Relaxed structures from a DFT study of the (31-43) twin boundary in hcp Ti

They can include metastable forms and reference structures, such as a clean host or a free molecule. Learned potentials proposed many of the starting structures, and made any amorphous part.

The cleaved cell (Ti80, net moment 11 μB), relaxed in r2SCAN:
80
Lattice="5.4893 0 0 1.5642 9.8302 0 0 0 39.002" pbc="T T F"
Ti 1.827 0.116 7.002
Ti 6.558 8.144 7.102
Ti 1.813 5.285 7.641
Ti 3.887 7.337 7.607
Ti 4.684 4.561 8.235
Ti 2.67 2.506 8.357
Ti 5.51 1.78 8.7
Ti 5.151 9.531 8.942
Ti 2.409 8.909 9.393
Ti 5.921 6.82 9.499
Ti 3.159 6.094 9.982
Ti 1.225 4.019 10.138
Ti 3.994 3.302 10.668
Ti 1.929 1.32 10.786
Ti 4.714 0.609 11.33
Ti 4.318 8.342 11.482
Ti 5.057 5.593 12.047
Ti 1.585 7.649 11.96
Ti 2.322 4.935 12.607
Ti 5.922 2.822 12.809
Ti 3.169 2.126 13.207
Ti 1.168 0.042 13.332
Ti 5.509 9.237 13.966
Ti 3.542 7.156 14.074
Ti 4.311 4.37 14.544
Ti 6.281 6.483 14.475
Ti 5.112 1.719 15.293
Ti 1.647 3.717 15.374
Ti 2.4 1.007 15.676
Ti 2.014 8.742 16.01
Ti 2.59 6.061 16.576
Ti 4.763 7.992 16.564
Ti 5.339 5.301 16.929
Ti 3.882 3.123 17.568
Ti 1.103 2.141 17.665
Ti 4.246 0.487 17.779
Ti 2.957 9.213 18.72
Ti 1.788 4.464 18.759
Ti 6.44 7.163 18.822
Ti 3.752 6.44 18.95
Ti 5.714 1.525 20.052
Ti 2.913 2.248 20.18
Ti 5.315 9.379 20.243
Ti 4.92 4.298 20.282
Ti 2.284 5.402 21.223
Ti 4.63 7.056 21.337
Ti 1.919 8.038 21.434
Ti 1.813 0.386 22.073
Ti 4.552 1.146 22.426
Ti 1.237 3.076 22.438
Ti 3.977 3.827 22.992
Ti 5.927 5.922 23.326
Ti 5.173 8.632 23.628
Ti 3.149 6.634 23.71
Ti 2.755 1.568 24.527
Ti 2.349 9.285 24.458
Ti 5.505 2.241 24.928
Ti 1.982 4.322 25.036
Ti 4.695 4.957 25.67
Ti 1.206 7.041 25.795
Ti 3.959 7.738 26.193
Ti 4.284 0.019 26.395
Ti 1.53 0.678 26.955
Ti 3.548 2.734 27.042
Ti 0.792 3.427 27.52
Ti 2.751 5.524 27.672
Ti 5.456 6.235 28.216
Ti 2.032 8.217 28.334
Ti 4.752 8.934 28.864
Ti 5.122 1.178 29.02
Ti 2.394 1.905 29.503
Ti 4.371 3.994 29.609
Ti 1.624 4.616 30.06
Ti 3.547 6.695 30.302
Ti 6.197 7.422 30.645
Ti 2.722 9.477 30.767
Ti 3.776 0.37 31.361
Ti 5.85 2.422 31.395
Ti 3.031 3.229 31.9
Ti 5.354 5.031 32.001
